Relaxed structures from a DFT study of HfN adsorbed on Hf/N-terminated HfN(100)

They can include metastable forms and reference structures, such as a clean host or a free molecule. Learned potentials proposed many of the starting structures, and made any amorphous part.

A slab (41 Hf and 41 N atoms), relaxed in rev-vdW-DF2 with the first 40 atoms held:
82
Lattice="10.1277 0 0 0 10.1277 0 0 0 22.5" pbc="T T F"
N 0.01 0 6
Hf 5.074 0 6
N 3.048 1.013 6
Hf 8.112 1.013 6
Hf 1.023 2.026 6
N 6.087 2.026 6
Hf 4.061 3.038 6
N 9.125 3.038 6
N 2.035 4.051 6
Hf 7.099 4.051 6
Hf 0.01 5.064 6
N 5.074 5.064 6
Hf 3.048 6.077 6
N 8.112 6.077 6
N 1.023 7.089 6
Hf 6.087 7.089 6
N 4.061 8.102 6
Hf 9.125 8.102 6
Hf 2.035 9.115 6
N 7.099 9.115 6
Hf 0.01 0 8.265
N 5.074 0 8.265
Hf 3.048 1.013 8.265
N 8.112 1.013 8.265
N 1.023 2.026 8.265
Hf 6.087 2.026 8.265
N 4.061 3.038 8.265
Hf 9.125 3.038 8.265
Hf 2.035 4.051 8.265
N 7.099 4.051 8.265
N 0.01 5.064 8.265
Hf 5.074 5.064 8.265
N 3.048 6.077 8.265
Hf 8.112 6.077 8.265
Hf 1.023 7.089 8.265
N 6.087 7.089 8.265
Hf 4.061 8.102 8.265
N 9.125 8.102 8.265
N 2.035 9.115 8.265
Hf 7.099 9.115 8.265
Hf 5.086 0.025 10.512
Hf 8.093 1.046 10.52
Hf 1.01 2.035 10.524
Hf 4.098 3.039 10.521
Hf 10.12 5.053 10.52
Hf 3.063 6.068 10.522
N 1.026 7.085 10.547
Hf 6.089 7.069 10.52
Hf 9.118 8.093 10.528
Hf 2.033 9.116 10.513
N 0.001 0.003 10.56
N 3.048 1.017 10.562
N 6.085 2.021 10.581
N 9.12 3.038 10.572
Hf 7.09 4.036 10.625
N 2.044 4.052 10.561
N 5.075 5.058 10.572
N 8.106 6.064 10.567
N 4.064 8.112 10.557
N 7.098 9.119 10.556
Hf 3.021 1.01 12.702
Hf 2.036 4.058 12.702
Hf 8.152 6.141 12.75
Hf 1.035 7.093 12.699
Hf 4.051 8.116 12.699
Hf 7.104 9.103 12.697
Hf 0.013 10.108 12.705
N 8.127 0.983 12.761
N 4.028 3.03 12.764
Hf 9.193 3.031 12.798
N 0.037 5.079 12.807
Hf 5.029 5.117 12.799
N 6.075 7.121 12.805
N 2.039 9.116 12.849
N 5.059 10.106 12.808
N 1.033 2.025 12.856
N 7.101 4.053 12.851
N 3.041 6.083 12.859
N 9.132 8.12 12.867
Hf 6.053 1.964 13.031
N 6.236 2.319 14.994
Hf 7.067 3.992 14.969

A slab (41 Hf and 41 N atoms), relaxed in rev-vdW-DF2 with the first 40 atoms held:
82
Lattice="10.1277 0 0 0 10.1277 0 0 0 22.5" pbc="T T F"
N 0.01 0 6
Hf 5.074 0 6
N 3.048 1.013 6
Hf 8.112 1.013 6
Hf 1.023 2.026 6
N 6.087 2.026 6
Hf 4.061 3.038 6
N 9.125 3.038 6
N 2.035 4.051 6
Hf 7.099 4.051 6
Hf 0.01 5.064 6
N 5.074 5.064 6
Hf 3.048 6.077 6
N 8.112 6.077 6
N 1.023 7.089 6
Hf 6.087 7.089 6
N 4.061 8.102 6
Hf 9.125 8.102 6
Hf 2.035 9.115 6
N 7.099 9.115 6
Hf 0.01 0 8.265
N 5.074 0 8.265
Hf 3.048 1.013 8.265
N 8.112 1.013 8.265
N 1.023 2.026 8.265
Hf 6.087 2.026 8.265
N 4.061 3.038 8.265
Hf 9.125 3.038 8.265
Hf 2.035 4.051 8.265
N 7.099 4.051 8.265
N 0.01 5.064 8.265
Hf 5.074 5.064 8.265
N 3.048 6.077 8.265
Hf 8.112 6.077 8.265
Hf 1.023 7.089 8.265
N 6.087 7.089 8.265
Hf 4.061 8.102 8.265
N 9.125 8.102 8.265
N 2.035 9.115 8.265
Hf 7.099 9.115 8.265
Hf 5.054 0.015 10.523
Hf 8.14 1.017 10.527
Hf 4.03 3.024 10.526
Hf 7.102 4.05 10.528
Hf 0.01 5.045 10.522
N 5.071 5.058 10.545
Hf 3.048 6.061 10.513
Hf 6.097 7.091 10.524
Hf 9.134 8.129 10.523
Hf 2.026 9.151 10.496
N 0.017 0.007 10.629
N 3.041 1.013 10.627
Hf 1.015 2.04 10.582
N 6.084 2.029 10.569
N 9.12 3.041 10.57
N 2.029 4.053 10.566
N 8.122 6.084 10.55
N 1.024 7.096 10.56
N 4.058 8.105 10.552
N 7.093 9.126 10.568
Hf 6.045 2.031 12.714
N 0.971 2.175 12.721
Hf 5.1 5.089 12.696
Hf 8.097 6.091 12.701
Hf 1.02 7.093 12.695
Hf 4.076 8.089 12.689
N 2.076 9.007 12.665
Hf 7.11 9.116 12.712
N 5.055 0.01 12.847
N 8.084 0.995 12.791
N 4.08 3.037 12.795
Hf 9.033 3.047 12.801
Hf 2.105 4.105 12.796
N 10.12 5.114 12.788
N 3.055 6.095 12.847
Hf 0.09 0.018 12.944
N 7.077 4.059 12.862
N 6.091 7.106 12.859
N 9.141 8.123 12.852
Hf 2.969 0.97 12.952
N 1.54 0.549 14.616
Hf 0.924 2.306 14.95
